Relaxed point defects in Ti3Lu4O12 (P-1)

Each is one defect in a periodic cell, named by the atoms that it adds and removes. Nearby atoms may have rearranged, and its site needn't be the most stable one. Unless it was free, the lattice is the bulk crystal's, which may come from another functional.

Ti in place of one Lu atom (Lu19O60Ti16, charge +1), loosely relaxed in r2SCAN:
95
Lattice="-0.1399 -7.5922 5.9006 7.8811 -4.9863 -5.8642 10.9544 -1.1619 5.8437" pbc="T T T"
O 8.539 -4.944 -3.427
Ti 10.42 -5.386 -2.97
O 6.215 -6.049 -2.572
O 12.153 -6.034 -2.547
O 9.958 -7.658 -2.238
O 8.182 -9.499 -1.664
Lu 7.678 -5.137 -1.21
Lu 13.643 -5.133 -1.162
O 9.899 -5.079 -1.122
Ti 9.255 -8.277 -0.575
Ti 2.419 -2.018 -0.564
O 7.638 -7.272 -0.509
O 13.605 -7.267 -0.489
O 11.229 -8.886 -0.36
O 4.473 -2.618 -0.42
O 8.282 -3.57 0.316
O 6.07 -5.228 0.494
O 12.029 -5.165 0.488
O 2.442 -3.711 0.465
O 6.954 -11.51 0.615
Ti 11.303 -10.538 0.607
Ti 4.416 -4.252 0.55
Ti 10.418 -4.169 0.573
O 9.221 -10.082 0.699
O 3.789 -7.367 1.114
O 9.747 -7.361 1.093
O 15.764 -7.321 1.072
Lu 18.006 -7.269 1.147
O 2.92 -1.059 1.06
Lu 6.051 -7.324 1.175
Lu 11.991 -7.293 1.173
O 6.53 -9.397 1.798
O 12.407 -9.33 1.795
O 5.475 -3.108 1.822
Ti 7.986 -10.6 2.061
Lu 14.223 -10.556 2.176
O 9.648 -4.744 2.204
Lu 1.352 -4.323 2.222
Lu 7.368 -4.254 2.171
Lu 13.358 -4.208 2.189
O 15.66 -4.749 2.257
O 10.775 -11.256 2.446
O 3.683 -4.97 2.412
O 7.53 -6.454 2.582
O 13.503 -6.42 2.554
Ti 9.277 -7.13 2.934
Ti 15.293 -6.947 2.926
Ti 3.372 -6.816 2.937
O 5.18 -7.361 3.311
O 11.135 -7.282 3.324
O 8.981 -8.962 3.36
O 15.005 -8.805 3.499
O 3.006 -8.965 3.635
O 8.108 -2.582 3.571
Lu 5.301 -9.535 3.694
Lu 11.361 -9.483 3.721
Lu 17.304 -9.43 3.709
Lu 4.406 -3.231 3.732
Lu 10.419 -3.17 3.658
O 7.249 -10.699 3.897
O 13.192 -10.661 4.098
O 6.278 -4.426 4.089
O 12.263 -4.365 4.078
Lu 6.654 -6.464 4.719
Lu 12.633 -6.382 4.719
Lu 0.693 -6.552 4.791
O 8.888 -6.556 4.832
O 2.915 -6.424 4.832
O 14.892 -6.371 4.768
O 15.753 -12.69 4.877
Ti 8.276 -9.567 5.276
Ti 14.25 -9.491 5.335
Ti 7.372 -3.249 5.27
O 6.635 -8.623 5.364
O 12.62 -8.518 5.378
O 9.421 -3.859 5.435
O 11.716 -2.23 5.369
O 10.231 -10.037 5.457
O 16.245 -10.036 5.486
O 14.205 -11.133 6.302
O 7.405 -4.946 6.284
Ti 16.171 -11.736 6.416
O 5.062 -6.525 6.387
O 11.042 -6.441 6.38
Ti 9.376 -5.496 6.388
O 8.737 -8.633 7.005
Lu 11.004 -8.558 7.046
Lu 5.024 -8.671 7.059
O 11.394 -10.585 7.655
O 10.479 -4.307 7.686
O 8.658 -6.189 8.25
O 6.486 -7.766 8.476
O 12.476 -7.697 8.46
Ti 8.346 -8.095 8.759
O 10.139 -8.55 9.225

Lu in place of one Ti atom (Lu41O120Ti29, charge -1), relaxed in r2SCAN:
190
Lattice="-4.2307 -12.6913 0.0674 -12.8496 6.2047 0.005 8.021 2.6059 -11.7649" pbc="T T T"
O -0.632 -7.513 -11.264
O -7.498 -1.26 -11.306
O -1.52 -1.204 -11.321
O 4.449 -1.138 -11.332
O -2.413 5.155 -11.313
O 2.999 -9.058 -11.215
O -3.856 -2.784 -11.228
O 2.127 -2.73 -11.223
Ti -5.494 -1.808 -11.161
O -4.738 3.537 -11.233
O 1.252 3.585 -11.228
Ti -0.412 4.553 -11.181
Ti 1.346 -8.066 -11.136
Ti 0.48 -1.752 -11.149
Ti -6.388 4.506 -11.133
O -6.111 -4.923 -10.666
O -0.162 -4.89 -10.656
O -7.006 1.392 -10.682
O 4.948 1.459 -10.661
Lu -3.879 -4.925 -10.566
Lu 2.083 -4.859 -10.571
Lu -4.768 1.415 -10.582
O -1.049 1.388 -10.636
Lu 1.205 1.458 -10.574
Lu -5.657 7.71 -10.604
O -4.391 -0.629 -9.952
O -5.276 5.683 -9.958
O -3.53 -6.953 -9.903
O 2.434 -6.903 -9.928
O 1.58 -0.582 -9.946
Lu -8.587 -1.937 -9.578
Lu -2.548 -1.831 -9.559
Lu 3.439 -1.769 -9.553
Lu -3.434 4.494 -9.556
Lu -1.698 -8.148 -9.516
O 0.611 -8.785 -9.359
O -6.206 -2.512 -9.385
O -0.255 -2.428 -9.391
O -7.113 3.869 -9.426
O -1.131 3.867 -9.407
O -8.384 -4.13 -9.168
O -2.419 -4.023 -9.165
O 3.586 -3.963 -9.158
O -3.296 2.287 -9.17
O 2.688 2.33 -9.181
Ti -6.548 -4.443 -8.783
Ti -0.598 -4.448 -8.792
Ti -7.475 1.674 -8.832
Ti -1.475 1.872 -8.803
Ti 4.53 1.972 -8.829
O 1.227 -4.81 -8.463
O -7.699 -0.181 -8.467
O -4.734 -4.901 -8.416
O -5.628 1.454 -8.417
O 0.356 1.483 -8.425
O -6.505 7.734 -8.446
O -0.941 -6.411 -8.183
O -1.806 -0.106 -8.206
O 4.185 -0.064 -8.185
O -6.902 -6.482 -8.144
Lu -5.428 -0.768 -8.052
Lu -6.358 5.534 -8.053
Lu -4.604 -7.094 -8.003
Lu 1.347 -7.039 -8.021
Lu 0.507 -0.721 -8.043
O -9.7 -2.094 -7.705
O 2.342 -1.904 -7.662
O -4.5 4.355 -7.659
O -2.754 -8.291 -7.607
O -3.606 -1.967 -7.647
Lu -9.236 -4.065 -6.997
O -6.961 -3.969 -6.982
Lu -3.264 -4.013 -7.004
Lu 2.657 -3.942 -7.012
Lu -4.153 2.324 -7.012
Lu 1.84 2.358 -7.035
O -0.15 -10.288 -6.896
O -1.019 -3.951 -6.937
O -1.911 2.341 -6.938
O -7.965 2.047 -6.849
Ti 3.453 -0.75 -6.45
Lu -8.501 -0.742 -6.459
Ti -7.629 -7.158 -6.382
Ti -1.665 -7.129 -6.389
Ti -2.525 -0.796 -6.433
O -10.393 0.188 -6.367
O -4.149 0.195 -6.366
O 1.807 0.23 -6.365
O 0.303 -7.695 -6.26
O -9.294 -6.199 -6.319
O -3.309 -6.139 -6.341
O -6.376 -1.415 -6.263
O -0.537 -1.346 -6.279
O -7.39 4.805 -6.315
O -5.635 -7.744 -6.237
O -9.422 3.775 -5.452
O -1.68 -8.796 -5.399
O -8.436 -2.668 -5.376
O -2.549 -2.466 -5.429
O -5.756 2.236 -5.359
O 0.225 2.307 -5.378
O -3.42 3.867 -5.439
O -10.869 -4.126 -5.319
O -4.873 -4.066 -5.338
O 1.074 -3.977 -5.314
Ti -12.515 -3.155 -5.257
Ti -6.505 -3.046 -5.306
Ti -0.55 -3.013 -5.27
Ti -7.433 3.163 -5.299
Ti -1.423 3.282 -5.305
O -7.141 -6.172 -4.777
O -1.197 -6.182 -4.754
O -2.054 0.126 -4.768
O -8.89 6.387 -4.815
Lu -10.88 -6.276 -4.67
Lu -4.906 -6.198 -4.679
Lu -11.809 0.082 -4.684
Lu 0.193 0.186 -4.712
O -7.942 0.116 -4.593
Lu -5.733 0.121 -4.648
O -11.411 -1.963 -4.055
O 0.539 -1.847 -4.063
O -6.317 4.38 -4.086
O -4.554 -8.238 -4.03
O -5.44 -1.928 -4.023
Lu -9.581 -3.168 -3.659
Lu -3.587 -3.112 -3.668
Lu -10.446 3.156 -3.669
Lu -4.465 3.22 -3.679
Lu -2.71 -9.427 -3.645
O -13.237 -3.834 -3.487
O -1.277 -3.721 -3.498
O -8.156 2.562 -3.498
O -2.14 2.588 -3.54
O -7.223 -3.799 -3.369
O -2.55 -11.631 -3.26
O -9.413 -5.374 -3.271
O -3.444 -5.311 -3.268
O -10.297 0.951 -3.263
O -4.302 1.022 -3.273
Ti -13.568 -5.829 -2.884
Ti -1.614 -5.695 -2.882
Ti -7.554 -5.63 -2.899
Ti -8.456 0.538 -2.883
Ti -2.477 0.591 -2.923
O -0.651 0.21 -2.553
O -11.745 -6.222 -2.518
O -5.771 -6.192 -2.523
O -12.644 0.092 -2.513
O -6.626 0.156 -2.45
O -1.953 -7.714 -2.301
O -8.814 -1.45 -2.294
O -2.826 -1.378 -2.334
O -9.689 4.895 -2.342
O -7.936 -7.812 -2.249
Lu -0.507 -1.998 -2.153
Lu -7.378 4.262 -2.186
Lu -5.641 -8.378 -2.132
Lu -12.484 -2.11 -2.144
Lu -6.488 -2.039 -2.111
O -4.642 -3.243 -1.759
O -11.514 3.02 -1.771
O -5.543 3.057 -1.772
O -3.778 -9.57 -1.739
O -10.643 -3.303 -1.744
Lu -3.397 -11.608 -1.105
Lu -10.26 -5.349 -1.12
Lu -4.293 -5.289 -1.12
O -2.05 -5.242 -1.05
Lu -11.158 0.987 -1.122
Lu -5.15 1.033 -1.109
O -2.909 1.063 -1.064
O -13.996 -5.337 -1.045
O -8.019 -5.297 -1.033
O -8.934 0.98 -0.979
Ti -10.405 4.2 -0.554
Ti -8.658 -8.445 -0.537
Ti -2.679 -8.401 -0.55
O -10.312 -7.468 -0.458
O -4.32 -7.422 -0.461
Ti -9.546 -2.132 -0.54
Ti -3.549 -2.084 -0.546
O -11.187 -1.152 -0.468
O -5.191 -1.107 -0.454
O -12.061 5.167 -0.497
O -6.65 -9.016 -0.358
O -13.519 -2.74 -0.379
O -7.543 -2.682 -0.371
O -1.561 -2.627 -0.4
O -8.412 3.607 -0.43
